Relaxed point defects in Ta2IrAl3 (Cmcm)

Each is one defect in a periodic cell, named by the atoms that it adds and removes. Nearby atoms may have rearranged, and its site needn't be the most stable one. Unless it was free, the lattice is the bulk crystal's, which may come from another functional.

One Ta vacancy (Al24Ir8Ta15), relaxed in r2SCAN:
47
Lattice="-5.1447 0 8.285 -5.1447 0 -8.285 5.1447 -8.5984 0" pbc="T T T"
Ir -5.144 -1.387 -6.309
Al -1.33 -7.837 -6.225
Ir -2.497 -5.702 -6.231
Al -3.905 -3.527 -6.219
Ta 0 -5.675 -4.694
Ta -2.547 -1.365 -4.646
Al -5.144 -0.064 -4.173
Al -2.606 -4.313 -4.132
Ta -2.52 -7.24 -3.645
Ta -5.144 -2.985 -3.616
Ir 0 -7.219 -2.103
Al -3.903 -5.338 -2.094
Al -1.244 -5.086 -2.081
Al 1.245 -5.086 -2.081
Ir -2.624 -2.938 -2.056
Al -6.466 -0.798 -2.076
Al -3.823 -0.798 -2.076
Al -1.341 -0.795 -2.074
Ta -2.513 -7.214 -0.487
Ta 2.513 -7.214 -0.487
Ta -5.144 -3.001 -0.544
Ta 0 -2.919 -0.529
Al -5.144 -8.389 -0.099
Al -2.56 -4.333 -0.015
Al 2.56 -4.333 -0.015
Al -5.144 -0.025 0.002
Ir -5.144 -5.554 0.393
Ta 0 -5.676 0.493
Ta -7.729 -1.367 0.51
Ta -2.56 -1.367 0.51
Al -3.814 -7.837 2.06
Al -1.322 -7.797 2.085
Al 1.322 -7.797 2.085
Ir -2.647 -5.702 2.054
Al -6.4 -3.505 2.084
Al -3.889 -3.505 2.084
Al -1.239 -3.527 2.066
Ir -5.144 -1.405 2.082
Ta 0 -5.665 3.577
Ta -2.597 -1.365 3.639
Al 0 -8.476 4.194
Al -2.538 -4.313 4.153
Ta -2.624 -7.24 4.64
Ta -5.144 -2.926 4.637
Al -1.241 -5.338 6.191
Ir -2.52 -2.938 6.229
Al -3.803 -0.795 6.211

One Ir vacancy (Al24Ir7Ta16), relaxed in r2SCAN:
47
Lattice="-5.1447 0 8.285 -5.1447 0 -8.285 5.1447 -8.5984 0" pbc="T T T"
Al -1.319 -7.813 -6.214
Ir -2.531 -5.687 -6.214
Al -3.898 -3.528 -6.214
Ir -5.145 -1.396 -6.214
Ta 0 -5.639 -4.667
Ta -2.626 -1.373 -4.644
Al -2.543 -4.291 -4.158
Al 0 -8.569 -4.125
Ta -2.596 -7.247 -3.629
Ta -5.145 -2.935 -3.637
Al -3.9 -5.097 -2.079
Al -1.245 -5.097 -2.064
Al 1.245 -5.097 -2.064
Ir -2.572 -2.912 -2.071
Al -6.47 -0.796 -2.053
Al -3.819 -0.796 -2.053
Al -1.326 -0.796 -2.089
Ir 0 -7.218 -2.017
Ta -5.145 -2.958 -0.561
Ta -2.549 -7.247 -0.514
Ta 2.549 -7.247 -0.514
Ta 0 -2.935 -0.505
Al -5.145 -8.569 -0.017
Al -7.688 -4.291 0.016
Al -2.601 -4.291 0.016
Al -5.145 -0.167 0.077
Ta 0 -5.704 0.521
Ta -5.145 -5.639 0.525
Ta -7.77 -1.373 0.502
Ta -2.519 -1.373 0.502
Al -3.826 -7.813 2.071
Al -1.346 -7.824 2.071
Al 1.346 -7.824 2.071
Ir -2.614 -5.687 2.071
Al -1.246 -3.528 2.071
Al -6.381 -3.272 2.071
Al -3.908 -3.272 2.071
Ta 0 -5.704 3.621
Ta -2.519 -1.373 3.641
Al -2.601 -4.291 4.127
Al -5.145 -0.167 4.066
Ta -2.549 -7.247 4.656
Ta -5.145 -2.958 4.704
Ir 0 -7.218 6.16
Al -1.245 -5.097 6.206
Ir -2.572 -2.912 6.214
Al -3.819 -0.796 6.196

One Al vacancy (Al23Ir8Ta16), relaxed in r2SCAN:
47
Lattice="-5.1447 0 8.285 -5.1447 0 -8.285 5.1447 -8.5984 0" pbc="T T T"
Al -1.329 -7.809 -6.214
Ir -2.52 -5.679 -6.214
Al -3.875 -3.496 -6.214
Ir -5.235 -1.43 -6.214
Ta -2.557 -1.38 -4.668
Ta 0.012 -5.695 -4.644
Al -2.545 -4.272 -4.15
Al -5.147 -0.013 -4.141
Ta -2.582 -7.231 -3.621
Ta -5.149 -2.927 -3.648
Ir -0.01 -7.19 -2.087
Al -3.908 -5.079 -2.087
Al 1.236 -5.079 -2.055
Al -6.474 -0.781 -2.06
Al -3.817 -0.774 -2.086
Al -1.329 -0.781 -2.083
Al -1.259 -5.072 -2.027
Ir -2.581 -2.894 -2.032
Ta -2.549 -7.242 -0.503
Ta 2.563 -7.231 -0.522
Ta -5.165 -2.92 -0.54
Ta -0.005 -2.927 -0.495
Al -0.016 -8.592 0.015
Al -7.69 -4.272 0.008
Al -0.002 -0.013 -0.001
Al -2.669 -4.275 0.063
Ta -5.133 -5.695 0.502
Ta 0.004 -5.677 0.523
Ta -7.702 -1.38 0.526
Ta -2.594 -1.336 0.501
Al -3.803 -7.919 2.071
Al -1.328 -7.779 2.071
Al 1.313 -7.736 2.071
Ir -2.763 -5.699 2.071
Al -1.259 -3.607 2.071
Al -6.2 -3.509 2.071
Ir -4.855 -1.482 2.071
Ta 0.004 -5.677 3.619
Ta -2.594 -1.336 3.641
Al -0.016 -8.592 4.128
Al -2.669 -4.275 4.08
Ta -2.549 -7.242 4.645
Ta -5.165 -2.92 4.682
Ir -0.01 -7.19 6.229
Al -1.259 -5.072 6.17
Ir -2.581 -2.894 6.174
Al -3.817 -0.774 6.228
